Relaxed surfaces of CaNaPt2Ge (C2)

Miller indices refer to the conventional cell with roughly a = 9.6 Å, b = 5.7 Å, c = 7.7 Å, beta = 101.4°. A slab's termination, or an adsorbate's site, needn't be the most stable one. Unless it was free, the lattice is the bulk crystal's, which may come from another functional.

A (11-1) slab (6 Ca, 6 Ge, 6 Na and 12 Pt atoms), relaxed in r2SCAN with the first 10 atoms held:
30
Lattice="5.5718 0 0 1.3456 8.5546 0 0 0 26.8196" pbc="T T F"
Ge 4.457 0.902 11.804
Na 5.852 5.957 11.826
Pt 4.423 3.339 12.393
Ca 1.659 2.385 12.782
Pt 1.668 8.224 13.376
Pt 4.331 8.236 13.427
Na 2.978 5.556 13.883
Pt 5.734 4.444 14.431
Ge 5.794 6.895 14.923
Ca 4.405 1.723 15.015
Na 2.952 3.759 7.497
Ge 3.11 7.089 7.618
Pt 1.877 0.848 8.217
Ca 5.944 8.486 8.37
Pt 4.603 5.838 9.075
Pt 1.634 5.851 9.129
Na 5.895 3.141 9.598
Pt 3.14 2.115 10.095
Ge 3.145 4.546 10.603
Ca 3.104 7.895 10.731
Ge 1.514 3.215 16.125
Na 2.95 8.314 16.11
Pt 1.459 5.64 16.699
Ca 4.293 4.841 17.024
Pt 3.019 2.052 17.732
Pt 5.623 2.066 17.789
Pt 2.689 6.839 18.613
Na 5.594 7.935 18.621
Ge 1.533 0.639 19.122
Ca 1.634 4.021 19.237

A (001) slab (8 Ca, 8 Ge, 8 Na and 16 Pt atoms), relaxed in r2SCAN:
40
Lattice="5.706 0 0 0 9.5719 0 0 0 30.0103" pbc="T T F"
Ge 2.235 0.76 7.616
Na 5.078 2.23 7.972
Na 2.001 7.109 8.142
Pt 2.1 2.389 9.369
Pt 3.574 9.416 9.383
Pt 4.935 7.188 9.517
Pt 0.857 4.663 9.585
Ca 3.691 4.7 10.384
Ca 0.738 9.509 10.435
Ge 3.519 1.496 11.224
Ge 0.632 6.341 11.302
Ca 0.733 3.117 12.083
Ca 3.575 7.904 12.083
Pt 2.05 0.671 13.102
Pt 3.558 3.159 13.053
Pt 4.89 5.462 13.118
Pt 0.729 7.943 13.127
Na 4.975 0.714 14.318
Na 2.113 5.498 14.352
Ge 2.226 2.289 14.983
Ge 5.079 7.053 15.028
Na 4.966 3.844 15.659
Na 2.122 8.628 15.692
Pt 3.582 1.399 16.883
Pt 2.037 3.88 16.892
Pt 4.903 8.67 16.908
Pt 0.705 6.183 16.957
Ca 0.722 1.438 17.927
Ca 3.586 6.225 17.927
Ge 3.485 3 18.709
Ge 0.666 7.845 18.786
Ca 0.838 4.642 19.626
Ca 3.591 9.405 19.575
Pt 3.71 4.679 20.425
Pt 2.082 2.154 20.493
Pt 4.953 6.953 20.641
Pt 0.721 9.498 20.628
Na 4.854 2.233 21.868
Na 2.225 7.112 22.039
Ge 5.088 8.582 22.394

A (110) slab (6 Ca, 6 Ge, 6 Na and 12 Pt atoms), relaxed in r2SCAN with the first 12 atoms held:
30
Lattice="5.5718 0 0 -1.3045 7.5354 0 0 0 29.4375" pbc="T T F"
Na 0.28 3.949 12.177
Ca 3.101 6.187 12.385
Pt 0.162 1.221 13.456
Na 2.978 2.448 13.639
Ge 0.231 6.837 14.154
Pt 1.668 4.928 14.743
Pt 4.331 4.909 14.792
Ge 0.222 2.954 15.257
Ca 3.004 7.499 15.803
Pt 1.502 0.968 16.026
Na 2.93 3.443 17.052
Ca 0.179 5.681 17.26
Ca 0.347 6.867 7.69
Pt 3.042 1.63 8.621
Na 0.271 2.895 8.631
Ge 3.118 7.315 9.286
Pt 4.56 5.411 9.837
Pt 1.643 5.402 9.877
Ge 3.093 3.445 10.262
Ca 1.658 0.487 10.953
Pt 4.428 1.495 11.193
Pt 2.797 0.706 18.291
Na 0.096 1.979 18.511
Ge 2.95 6.348 19.131
Pt 4.404 4.467 19.632
Pt 1.48 4.447 19.666
Ge 2.948 2.527 20.103
Ca 0.193 6.983 20.743
Pt 4.233 0.591 20.778
Na 0.116 2.912 21.837

A (111) slab (6 Ca, 6 Ge, 6 Na and 12 Pt atoms), relaxed in r2SCAN with the first 10 atoms held:
30
Lattice="5.5718 0 0 1.6172 9.4035 0 0 0 26.1775" pbc="T T F"
Ca 5.926 5.025 11.417
Ca 3.101 2.716 11.721
Pt 3.119 5.769 12.129
Ge 1.839 7.866 12.5
Pt 1.668 0.417 13.085
Pt 4.331 0.375 13.116
Ge 5.802 2.354 13.57
Pt 4.429 4.357 13.968
Na 4.547 7.353 14.289
Na 1.674 5.312 14.761
Ca 3.022 8.821 7.712
Ca 5.948 5.784 7.959
Pt 5.885 8.752 8.414
Ge 3.348 1.541 8.53
Pt 1.753 3.303 9.132
Pt 4.688 3.445 9.152
Ge 3.15 5.286 9.648
Pt 1.825 7.31 10.031
Na 0.258 1.009 10.486
Na 4.593 8.237 10.929
Ca 3.004 2.11 15.254
Ca 1.784 9.063 15.615
Pt 5.726 2.846 16.091
Ge 4.516 4.975 16.393
Pt 2.933 6.714 17.048
Pt 5.935 6.863 17.048
Pt 1.643 1.228 17.516
Ge 4.333 8.53 17.695
Na 1.639 4.329 18.19
Na 4.481 1.504 18.547

A (101) slab (8 Ca, 8 Ge, 8 Na and 16 Pt atoms), relaxed in r2SCAN:
40
Lattice="5.706 0 0 0 13.3857 0 0 0 24.4138" pbc="T T F"
Na 5.122 4.41 7.663
Pt 1.895 0.443 7.811
Pt 0.91 7.146 7.912
Ca 3.519 11.446 7.995
Ge 0.528 9.497 8.102
Ge 2.388 2.722 8.181
Na 4.915 1.08 8.433
Ca 3.693 7.604 8.392
Pt 2.102 5.031 8.819
Pt 0.659 11.788 8.776
Pt 4.795 9.796 10.124
Pt 3.682 3.084 10.257
Na 2.141 0.467 10.62
Ca 0.734 7.294 10.7
Ge 3.526 5.465 10.849
Ge 5.085 12.151 10.869
Ca 0.791 3.695 11.078
Na 2.066 10.484 11.19
Pt 3.556 7.859 11.44
Pt 4.954 1.163 11.531
Pt 2.101 5.782 12.883
Pt 0.703 12.472 12.973
Na 4.919 9.847 13.224
Ca 3.644 3.25 13.336
Ge 2.232 8.18 13.544
Ge 0.673 1.48 13.565
Ca 3.587 13.037 13.714
Na 4.994 6.478 13.794
Pt 0.829 3.861 14.156
Pt 1.942 10.535 14.29
Pt 4.955 1.914 15.594
Pt 3.512 8.543 15.637
Na 2.062 5.864 15.981
Ca 0.84 12.727 16.022
Ge 5.241 4.223 16.232
Ge 3.381 10.834 16.312
Ca 0.666 8.885 16.419
Pt 3.763 13.185 16.501
Pt 4.748 6.502 16.603
Na 2.269 2.535 16.751
